Relaxed structures from a DFT study of Rh on Cu's site in Cu (Fm-3m)

They can include metastable forms and reference structures, such as a clean host or a free molecule. Learned potentials proposed many of the starting structures, and made any amorphous part.

A periodic cell (Cu215Rh), relaxed in r2SCAN:
216
Lattice="0 10.7276 10.7276 10.7276 0 10.7276 10.7276 10.7276 0" pbc="T T T"
Rh 0 0 0
Cu 1.81 1.81 0
Cu 3.581 3.581 0
Cu 5.364 5.364 0
Cu 7.147 7.147 0
Cu 8.918 8.918 0
Cu 1.81 0 1.81
Cu 0 1.81 1.81
Cu 3.582 1.792 1.792
Cu 1.792 3.582 1.792
Cu 5.366 3.577 1.789
Cu 3.577 5.366 1.789
Cu 7.151 5.362 1.789
Cu 8.936 7.145 1.792
Cu 5.362 7.151 1.789
Cu 7.145 8.936 1.792
Cu 10.728 8.918 1.81
Cu 8.918 10.728 1.81
Cu 3.581 0 3.581
Cu 1.792 1.792 3.582
Cu 5.366 1.789 3.577
Cu 0 3.581 3.581
Cu 3.578 3.578 3.578
Cu 7.152 3.575 3.575
Cu 1.789 5.366 3.577
Cu 5.364 5.364 3.576
Cu 8.939 5.362 3.577
Cu 7.15 7.15 3.578
Cu 10.728 7.147 3.581
Cu 3.575 7.152 3.575
Cu 5.362 8.939 3.577
Cu 8.936 8.936 3.582
Cu 12.519 8.936 3.582
Cu 7.147 10.728 3.581
Cu 10.728 10.728 3.577
Cu 8.936 12.519 3.582
Cu 5.364 0 5.364
Cu 3.577 1.789 5.366
Cu 7.151 1.789 5.362
Cu 1.789 3.577 5.366
Cu 5.364 3.576 5.364
Cu 8.939 3.577 5.362
Cu 0 5.364 5.364
Cu 3.576 5.364 5.364
Cu 7.151 5.364 5.364
Cu 10.728 5.364 5.364
Cu 1.789 7.151 5.362
Cu 5.364 7.151 5.364
Cu 8.939 7.151 5.366
Cu 12.517 7.151 5.366
Cu 3.577 8.939 5.362
Cu 7.151 8.939 5.366
Cu 10.728 8.939 5.364
Cu 14.304 8.939 5.366
Cu 5.364 10.728 5.364
Cu 8.939 10.728 5.364
Cu 12.516 10.728 5.364
Cu 7.151 12.517 5.366
Cu 10.728 12.516 5.364
Cu 8.939 14.304 5.366
Cu 7.147 0 7.147
Cu 8.936 1.792 7.145
Cu 7.15 3.578 7.15
Cu 10.728 3.581 7.147
Cu 0 7.147 7.147
Cu 3.578 7.15 7.15
Cu 1.792 8.936 7.145
Cu 3.581 10.728 7.147
Cu 5.362 1.789 7.151
Cu 3.575 3.575 7.152
Cu 1.789 5.362 7.151
Cu 5.364 5.364 7.151
Cu 8.939 5.366 7.151
Cu 12.517 5.366 7.151
Cu 7.152 7.152 7.152
Cu 10.728 7.152 7.152
Cu 14.303 7.152 7.152
Cu 5.366 8.939 7.151
Cu 8.94 8.94 7.152
Cu 12.515 8.94 7.152
Cu 16.09 8.939 7.151
Cu 7.152 10.728 7.152
Cu 10.728 10.728 7.152
Cu 14.304 10.728 7.152
Cu 5.366 12.517 7.151
Cu 8.94 12.515 7.152
Cu 12.515 12.515 7.152
Cu 7.152 14.303 7.152
Cu 10.728 14.304 7.152
Cu 8.939 16.09 7.151
Cu 8.918 0 8.918
Cu 7.145 1.792 8.936
Cu 10.728 1.81 8.918
Cu 5.362 3.577 8.939
Cu 8.936 3.582 8.936
Cu 12.519 3.582 8.936
Cu 3.577 5.362 8.939
Cu 7.151 5.366 8.939
Cu 10.728 5.364 8.939
Cu 14.304 5.366 8.939
Cu 1.792 7.145 8.936
Cu 5.366 7.151 8.939
Cu 8.94 7.152 8.94
Cu 12.515 7.152 8.94
Cu 16.09 7.151 8.939
Cu 0 8.918 8.918
Cu 3.582 8.936 8.936
Cu 7.152 8.94 8.94
Cu 10.728 8.94 8.94
Cu 14.303 8.94 8.94
Cu 17.873 8.936 8.936
Cu 1.81 10.728 8.918
Cu 5.364 10.728 8.939
Cu 8.94 10.728 8.94
Cu 12.515 10.728 8.94
Cu 16.091 10.728 8.939
Cu 3.582 12.519 8.936
Cu 7.152 12.515 8.94
Cu 10.728 12.515 8.94
Cu 14.303 12.515 8.94
Cu 5.366 14.304 8.939
Cu 8.94 14.303 8.94
Cu 12.515 14.303 8.94
Cu 7.151 16.09 8.939
Cu 10.728 16.091 8.939
Cu 8.936 17.873 8.936
Cu 8.918 1.81 10.728
Cu 7.147 3.581 10.728
Cu 10.728 3.577 10.728
Cu 5.364 5.364 10.728
Cu 8.939 5.364 10.728
Cu 12.516 5.364 10.728
Cu 3.581 7.147 10.728
Cu 7.152 7.152 10.728
Cu 10.728 7.152 10.728
Cu 14.304 7.152 10.728
Cu 1.81 8.918 10.728
Cu 5.364 8.939 10.728
Cu 8.94 8.94 10.728
Cu 12.515 8.94 10.728
Cu 16.091 8.939 10.728
Cu 3.577 10.728 10.728
Cu 7.152 10.728 10.728
Cu 10.728 10.728 10.728
Cu 14.303 10.728 10.728
Cu 17.878 10.728 10.728
Cu 5.364 12.516 10.728
Cu 8.94 12.515 10.728
Cu 12.515 12.515 10.728
Cu 16.091 12.516 10.728
Cu 7.152 14.304 10.728
Cu 10.728 14.303 10.728
Cu 14.304 14.304 10.728
Cu 8.939 16.091 10.728
Cu 12.516 16.091 10.728
Cu 10.728 17.878 10.728
Cu 8.936 3.582 12.519
Cu 7.151 5.366 12.517
Cu 10.728 5.364 12.516
Cu 5.366 7.151 12.517
Cu 8.94 7.152 12.515
Cu 12.515 7.152 12.515
Cu 3.582 8.936 12.519
Cu 7.152 8.94 12.515
Cu 10.728 8.94 12.515
Cu 14.303 8.94 12.515
Cu 5.364 10.728 12.516
Cu 8.94 10.728 12.515
Cu 12.515 10.728 12.515
Cu 16.091 10.728 12.516
Cu 7.152 12.515 12.515
Cu 10.728 12.515 12.515
Cu 14.303 12.515 12.515
Cu 17.873 12.519 12.519
Cu 8.94 14.303 12.515
Cu 12.515 14.303 12.515
Cu 16.09 14.304 12.517
Cu 10.728 16.091 12.516
Cu 14.304 16.09 12.517
Cu 12.519 17.873 12.519
Cu 8.939 5.366 14.304
Cu 7.152 7.152 14.303
Cu 10.728 7.152 14.304
Cu 5.366 8.939 14.304
Cu 8.94 8.94 14.303
Cu 12.515 8.94 14.303
Cu 7.152 10.728 14.304
Cu 10.728 10.728 14.303
Cu 14.304 10.728 14.304
Cu 8.94 12.515 14.303
Cu 12.515 12.515 14.303
Cu 16.09 12.517 14.304
Cu 10.728 14.304 14.304
Cu 14.303 14.303 14.303
Cu 17.877 14.305 14.305
Cu 12.517 16.09 14.304
Cu 16.091 16.091 14.304
Cu 14.305 17.877 14.305
Cu 8.939 7.151 16.09
Cu 7.151 8.939 16.09
Cu 10.728 8.939 16.091
Cu 8.939 10.728 16.091
Cu 12.516 10.728 16.091
Cu 10.728 12.516 16.091
Cu 14.304 12.517 16.09
Cu 12.517 14.304 16.09
Cu 16.091 14.304 16.091
Cu 14.304 16.091 16.091
Cu 17.879 16.091 16.091
Cu 16.091 17.879 16.091
Cu 8.936 8.936 17.873
Cu 10.728 10.728 17.878
Cu 12.519 12.519 17.873
Cu 14.305 14.305 17.877
Cu 16.091 16.091 17.879
Cu 17.877 17.877 17.877
